Relaxed surfaces of Hf2Sb (Pnnm)

Miller indices refer to the conventional cell with roughly a = 13.0 Å, b = 16.1 Å, c = 3.9 Å. A slab's termination, or an adsorbate's site, needn't be the most stable one. Unless it was free, the lattice is the bulk crystal's, which may come from another functional.

A (100) slab (24 Hf and 12 Sb atoms), relaxed in r2SCAN:
36
Lattice="3.8507 0 0 0 16.077 0 0 0 28.1842" pbc="T T F"
Sb 0 1.127 7.463
Sb 0 13.562 8.255
Hf 1.925 2.887 8.567
Hf 1.925 15.64 9.117
Hf 1.925 6.979 9.492
Sb 0 4.683 9.764
Hf 0 9.302 9.827
Hf 1.925 12.109 9.788
Hf 0 1.563 10.527
Hf 0 14.417 11.244
Hf 0 6.922 11.745
Sb 0 11.478 11.824
Hf 1.925 4.242 12.018
Hf 1.925 9.306 12.205
Hf 1.925 0.309 12.72
Sb 0 2.432 13.295
Hf 1.925 12.885 13.447
Sb 1.925 6.783 13.914
Sb 0 14.821 14.27
Hf 0 4.847 14.737
Sb 1.925 10.47 14.889
Hf 0 8.347 15.464
Hf 0 1.268 15.979
Hf 0 12.28 16.166
Sb 1.925 3.44 16.36
Hf 1.925 14.96 16.439
Hf 1.925 6.378 16.94
Hf 1.925 9.601 17.657
Hf 1.925 1.264 18.357
Hf 0 4.07 18.396
Sb 1.925 12.721 18.42
Hf 0 15.018 18.692
Hf 0 7.601 19.067
Hf 0 10.926 19.617
Sb 1.925 5.523 19.929
Sb 1.925 9.166 20.721

A (100) slab (24 Hf and 12 Sb atoms), relaxed in r2SCAN:
36
Lattice="3.8507 0 0 0 16.077 0 0 0 27.8372" pbc="T T F"
Sb 0 14.685 7.619
Sb 1.925 10.389 8.091
Hf 0 5.317 8.49
Hf 0 8.396 9.073
Hf 0 1.142 9.261
Hf 0 12.159 9.338
Sb 1.925 3.41 9.531
Hf 1.925 14.884 9.721
Hf 1.925 6.43 10.379
Hf 1.925 9.7 11.079
Sb 1.925 12.634 11.517
Hf 1.925 1.155 11.596
Hf 0 3.788 11.822
Hf 0 14.809 12.105
Hf 0 7.692 12.504
Sb 1.925 5.569 13.123
Hf 0 11.254 13.193
Sb 0 1.275 13.762
Sb 1.925 9.314 14.075
Hf 1.925 3.215 14.644
Sb 0 13.607 14.714
Hf 1.925 15.73 15.333
Hf 1.925 6.771 15.732
Hf 1.925 11.826 16.015
Hf 0 9.193 16.241
Sb 0 4.595 16.32
Hf 0 1.662 16.759
Hf 0 14.469 17.458
Hf 0 6.845 18.117
Sb 0 11.448 18.306
Hf 1.925 4.121 18.499
Hf 1.925 9.18 18.576
Hf 1.925 0.357 18.764
Hf 1.925 13.356 19.347
Sb 0 2.351 19.746
Sb 1.925 6.647 20.218

A (110) slab (48 Hf and 24 Sb atoms), relaxed in r2SCAN with the first 41 atoms held:
72
Lattice="3.8507 0 0 0 20.682 0 0 0 34.7585" pbc="T T F"
Hf 0 12.375 12.5
Sb 0 9.303 12.692
Hf 0 2.186 12.847
Sb 0 5.114 12.821
Sb 1.925 18.218 12.768
Hf 0 16.064 13.04
Hf 1.925 7.228 13.235
Hf 1.925 0.1 14.065
Hf 1.925 10.748 14.287
Hf 1.925 13.806 14.428
Hf 1.925 3.773 14.649
Hf 1.925 17.326 15.479
Hf 0 8.491 15.675
Hf 0 1.686 15.867
Sb 1.925 6.336 15.946
Sb 0 19.44 15.894
Sb 0 15.252 16.023
Hf 0 12.18 16.214
Sb 1.925 10.112 17.145
Sb 1.925 2.945 17.614
Hf 0 5.183 17.807
Hf 1.925 20.54 17.786
Hf 0 17.424 18.113
Hf 1.925 14.974 18.252
Hf 1.925 7.521 18.654
Sb 0 12.914 18.992
Hf 0 10.076 19.299
Hf 0 1.98 19.529
Sb 0 19.825 19.837
Hf 1.925 4.536 20.174
Hf 1.925 17.765 20.576
Hf 0 15.315 20.715
Hf 0 6.874 21.021
Hf 1.925 12.199 21.043
Sb 1.925 9.112 21.215
Sb 1.925 1.945 21.683
Hf 0 20.559 22.614
Sb 0 17.487 22.805
Sb 1.925 5.721 22.882
Sb 0 13.299 22.934
Hf 0 10.37 22.961
Sb 1.925 15.232 7.272
Hf 1.925 12.061 7.634
Hf 0 9.5 7.919
Hf 0 17.461 7.88
Hf 1.925 7.135 8.416
Sb 0 4.808 8.641
Hf 1.925 19.859 8.65
Hf 0 1.942 9.176
Hf 0 14.573 9.37
Sb 0 11.748 9.729
Hf 1.925 17.059 10.076
Hf 1.925 9.605 10.39
Hf 0 7.118 10.646
Hf 1.925 4.04 10.799
Hf 0 19.428 10.955
Sb 1.925 0.969 11.084
Sb 1.925 14.444 11.554
Hf 0 3.567 23.126
Hf 1.925 15.409 23.436
Hf 1.925 8.273 24.242
Hf 1.925 18.946 24.389
Hf 1.925 1.352 24.522
Hf 1.925 11.959 24.718
Hf 1.925 4.847 25.523
Hf 0 16.691 25.79
Hf 0 9.847 25.948
Sb 0 2.754 26.204
Sb 0 7.021 26.247
Sb 1.925 14.477 26.193
Hf 0 20.324 26.252
Sb 1.925 18.382 27.335

A (010) slab (24 Hf and 12 Sb atoms), relaxed in r2SCAN with the first 14 atoms held:
36
Lattice="3.8507 0 0 0 13.0107 0 0 0 30.2784" pbc="T T F"
Hf 1.925 1.781 11.966
Hf 1.925 11.23 12.673
Hf 1.925 5.489 13.463
Sb 0 3.339 13.584
Hf 0 7.888 13.563
Hf 0 0.348 13.958
Sb 0 10.508 14.74
Hf 1.925 2.457 15.538
Sb 1.925 7.31 15.756
Hf 0 5.148 16.092
Hf 1.925 11.653 16.586
Sb 0 0.805 16.921
Hf 0 8.962 17.139
Sb 1.925 4.003 17.937
Hf 0 3.77 7.612
Sb 0 12.151 7.609
Hf 1.925 1.193 8.242
Sb 1.925 5.737 8.613
Hf 0 8.003 8.697
Hf 1.925 10.522 9.063
Sb 0 2.478 9.987
Hf 0 12.642 10.662
Hf 0 5.138 10.998
Hf 1.925 7.525 11.12
Sb 0 9.7 11.098
Hf 1.925 6.841 18.715
Sb 1.925 9.886 19.063
Hf 1.925 1.413 19.197
Hf 0 12.03 19.255
Hf 0 4.66 20.028
Hf 0 8.327 20.653
Hf 0 0.993 21.542
Hf 1.925 11.492 21.601
Sb 1.925 3.22 21.808
Hf 1.925 6.255 21.768
Sb 1.925 8.898 22.877

A (210) slab (48 Hf and 24 Sb atoms), relaxed in r2SCAN with the first 31 atoms held:
72
Lattice="3.8507 0 0 0 34.6865 0 0 0 28.7018" pbc="T T F"
Hf 1.925 30.444 11.735
Sb 0 0.916 12.007
Sb 0 24.583 11.995
Hf 1.925 26.726 12.08
Hf 1.925 16.421 12.258
Hf 1.925 13.122 12.842
Hf 1.925 2.818 13.02
Sb 0 4.961 13.105
Sb 0 28.627 13.093
Hf 1.925 33.787 13.365
Sb 1.925 10.204 13.53
Hf 0 18.678 13.62
Hf 0 7.955 13.817
Hf 0 31.436 13.922
Hf 1.925 23.668 14.047
Sb 0 21.481 14.153
Hf 0 15.112 14.334
Hf 0 26.052 14.628
Hf 1.925 5.878 15.052
Sb 1.925 17.197 15.171
Hf 1.925 29.128 15.224
Sb 1.925 1.174 15.353
Hf 0 11.326 15.409
Hf 0 3.314 15.722
Sb 1.925 13.467 15.778
Hf 1.925 20.2 15.907
Sb 1.925 32.131 15.959
Hf 1.925 8.762 16.079
Hf 0 23.275 16.503
Hf 0 34.215 16.797
Sb 0 27.846 16.977
Sb 1.925 25.035 7.45
Sb 0 1.889 7.928
Hf 0 22.831 7.956
Hf 1.925 4.092 8.357
Hf 0 6.509 8.624
Hf 1.925 20.698 9.025
Hf 1.925 9.028 9.069
Sb 1.925 15.998 9.21
Hf 0 26.183 9.399
Sb 1.925 28.399 9.675
Sb 1.925 12.214 9.788
Hf 1.925 0.877 9.858
Hf 0 17.973 9.987
Hf 1.925 23.6 10.073
Hf 0 3.502 10.541
Hf 0 14.382 10.755
Hf 1.925 5.95 11.045
Sb 0 8.157 10.99
Hf 0 32.839 11.151
Hf 0 21.538 11.253
Hf 0 10.929 11.493
Sb 1.925 19.359 11.61
Hf 1.925 25.602 17.041
Hf 0 17.835 17.207
Hf 0 6.701 17.261
Hf 0 30.661 17.488
Sb 1.925 4.517 17.731
Hf 1.925 15.482 17.837
Hf 1.925 11.846 18.048
Sb 0 9.646 18.093
Hf 1.925 1.483 18.215
Sb 0 20.646 18.191
Hf 1.925 22.715 18.778
Hf 1.925 32.959 18.79
Sb 0 24.777 19.184
Hf 1.925 18.662 19.294
Sb 0 13.678 19.379
Hf 0 3.38 19.593
Hf 0 16.456 19.937
Hf 0 0.267 20.132
Sb 1.925 2.134 21.325
